Relaxed structures: NbWMn4

Biaxial strain was applied to NbWMn4 in the (0001) plane. Positive strain is tensile. The atoms and the rest of the lattice relaxed, so that the only stress is the imposed one.

NbWMn4 (P-3m1), relaxed in r2SCAN+SOC:
{"group": "P-3m1", "cell": {"a": 4.727, "c": 7.761}, "sites": [["Mn", "1a", 0, 0, 0], ["Mn", "1b", 0, 0, 0.5], ["Mn", "6i", 0.1722, 0.3443, 0.7461], ["Nb", "2d", "1/3", "2/3", 0.0655], ["W", "2d", "1/3", "2/3", 0.4398]]}

NbWMn4 (P-3m1), +1% biaxial strain in the (0001) plane, relaxed in r2SCAN:
{"group": "P-3m1", "cell": {"a": 4.775, "c": 7.689}, "sites": [["Mn", "1a", 0, 0, 0], ["Mn", "1b", 0, 0, 0.5], ["Mn", "6i", 0.1725, 0.345, 0.7461], ["Nb", "2d", "1/3", "2/3", 0.0646], ["W", "2d", "1/3", "2/3", 0.4402]]}

NbWMn4 (P-3m1), +1% biaxial strain in the (0001) plane, relaxed in PBEsol:
{"group": "P-3m1", "cell": {"a": 4.75, "c": 7.67}, "sites": [["Mn", "1a", 0, 0, 0], ["Mn", "1b", 0, 0, 0.5], ["Mn", "6i", 0.1721, 0.3443, 0.7464], ["Nb", "2d", "1/3", "2/3", 0.0652], ["W", "2d", "1/3", "2/3", 0.4394]]}

NbWMn4 (P-3m1), +1% biaxial strain in the (0001) plane, relaxed in r2SCAN+SOC:
{"group": "P-3m1", "cell": {"a": 4.774, "c": 7.693}, "sites": [["Mn", "1a", 0, 0, 0], ["Mn", "1b", 0, 0, 0.5], ["Mn", "6i", 0.1724, 0.3447, 0.7462], ["Nb", "2d", "1/3", "2/3", 0.0649], ["W", "2d", "1/3", "2/3", 0.4404]]}

NbWMn4 (P-3m1), +1% biaxial strain in the (0001) plane, relaxed in HSE06:
{"group": "P-3m1", "cell": {"a": 4.758, "c": 7.614}, "sites": [["Mn", "1a", 0, 0, 0], ["Mn", "1b", 0, 0, 0.5], ["Mn", "6i", 0.1758, 0.3516, 0.7464], ["Nb", "2d", "1/3", "2/3", 0.0613], ["W", "2d", "1/3", "2/3", 0.444]]}

NbWMn4 (P-3m1), +2% biaxial strain in the (0001) plane, relaxed in r2SCAN:
{"group": "P-3m1", "cell": {"a": 4.822, "c": 7.625}, "sites": [["Mn", "1a", 0, 0, 0], ["Mn", "1b", 0, 0, 0.5], ["Mn", "6i", 0.1726, 0.3451, 0.7462], ["Nb", "2d", "1/3", "2/3", 0.0645], ["W", "2d", "1/3", "2/3", 0.4407]]}

NbWMn4 (P-3m1), +2% biaxial strain in the (0001) plane, relaxed in PBEsol:
{"group": "P-3m1", "cell": {"a": 4.797, "c": 7.606}, "sites": [["Mn", "1a", 0, 0, 0], ["Mn", "1b", 0, 0, 0.5], ["Mn", "6i", 0.1723, 0.3446, 0.7465], ["Nb", "2d", "1/3", "2/3", 0.065], ["W", "2d", "1/3", "2/3", 0.4397]]}

NbWMn4 (P-3m1), +2% biaxial strain in the (0001) plane, relaxed in r2SCAN+SOC:
{"group": "P-3m1", "cell": {"a": 4.821, "c": 7.629}, "sites": [["Mn", "1a", 0, 0, 0], ["Mn", "1b", 0, 0, 0.5], ["Mn", "6i", 0.1725, 0.345, 0.7463], ["Nb", "2d", "1/3", "2/3", 0.0646], ["W", "2d", "1/3", "2/3", 0.4408]]}

NbWMn4 (P-3m1), +2% biaxial strain in the (0001) plane, relaxed in HSE06:
{"group": "P-3m1", "cell": {"a": 4.805, "c": 7.553}, "sites": [["Mn", "1a", 0, 0, 0], ["Mn", "1b", 0, 0, 0.5], ["Mn", "6i", 0.1754, 0.3508, 0.7466], ["Nb", "2d", "1/3", "2/3", 0.0611], ["W", "2d", "1/3", "2/3", 0.4452]]}

NbWMn4 (P-3m1), +3% biaxial strain in the (0001) plane, relaxed in r2SCAN:
{"group": "P-3m1", "cell": {"a": 4.869, "c": 7.564}, "sites": [["Mn", "1a", 0, 0, 0], ["Mn", "1b", 0, 0, 0.5], ["Mn", "6i", 0.1726, 0.3451, 0.7464], ["Nb", "2d", "1/3", "2/3", 0.0646], ["W", "2d", "1/3", "2/3", 0.4411]]}

NbWMn4 (P-3m1), +3% biaxial strain in the (0001) plane, relaxed in PBEsol:
{"group": "P-3m1", "cell": {"a": 4.844, "c": 7.544}, "sites": [["Mn", "1a", 0, 0, 0], ["Mn", "1b", 0, 0, 0.5], ["Mn", "6i", 0.1725, 0.3449, 0.7466], ["Nb", "2d", "1/3", "2/3", 0.0651], ["W", "2d", "1/3", "2/3", 0.4398]]}

NbWMn4 (P-3m1), +3% biaxial strain in the (0001) plane, relaxed in r2SCAN+SOC:
{"group": "P-3m1", "cell": {"a": 4.869, "c": 7.569}, "sites": [["Mn", "1a", 0, 0, 0], ["Mn", "1b", 0, 0, 0.5], ["Mn", "6i", 0.1726, 0.3451, 0.7464], ["Nb", "2d", "1/3", "2/3", 0.0646], ["W", "2d", "1/3", "2/3", 0.4412]]}

NbWMn4 (P-3m1), +3% biaxial strain in the (0001) plane, relaxed in HSE06:
{"group": "P-3m1", "cell": {"a": 4.852, "c": 7.483}, "sites": [["Mn", "1a", 0, 0, 0], ["Mn", "1b", 0, 0, 0.5], ["Mn", "6i", 0.1737, 0.3474, 0.747], ["Nb", "2d", "1/3", "2/3", 0.0611], ["W", "2d", "1/3", "2/3", 0.4472]]}

NbWMn4 (P-3m1), +3% biaxial strain in the (0001) plane, other dimensions held, relaxed in r2SCAN:
{"group": "P-3m1", "cell": {"a": 4.869, "c": 7.758}, "sites": [["Mn", "1a", 0, 0, 0], ["Mn", "1b", 0, 0, 0.5], ["Mn", "6i", 0.173, 0.3459, 0.7459], ["Nb", "2d", "1/3", "2/3", 0.0652], ["W", "2d", "1/3", "2/3", 0.4415]]}

NbWMn4 (P-3m1), +3% biaxial strain in the (0001) plane, other dimensions held, relaxed in PBEsol:
{"group": "P-3m1", "cell": {"a": 4.844, "c": 7.737}, "sites": [["Mn", "1a", 0, 0, 0], ["Mn", "1b", 0, 0, 0.5], ["Mn", "6i", 0.1726, 0.3451, 0.7461], ["Nb", "2d", "1/3", "2/3", 0.0659], ["W", "2d", "1/3", "2/3", 0.4403]]}

NbWMn4 (P-3m1), +3% biaxial strain in the (0001) plane, other dimensions held, relaxed in r2SCAN+SOC:
{"group": "P-3m1", "cell": {"a": 4.869, "c": 7.761}, "sites": [["Mn", "1a", 0, 0, 0], ["Mn", "1b", 0, 0, 0.5], ["Mn", "6i", 0.1729, 0.3458, 0.746], ["Nb", "2d", "1/3", "2/3", 0.0654], ["W", "2d", "1/3", "2/3", 0.4416]]}

NbWMn4 (P-3m1), +3% biaxial strain in the (0001) plane, other dimensions held, relaxed in HSE06:
{"group": "P-3m1", "cell": {"a": 4.852, "c": 7.679}, "sites": [["Mn", "1a", 0, 0, 0], ["Mn", "1b", 0, 0, 0.5], ["Mn", "6i", 0.1778, 0.3556, 0.7462], ["Nb", "2d", "1/3", "2/3", 0.0616], ["W", "2d", "1/3", "2/3", 0.4455]]}
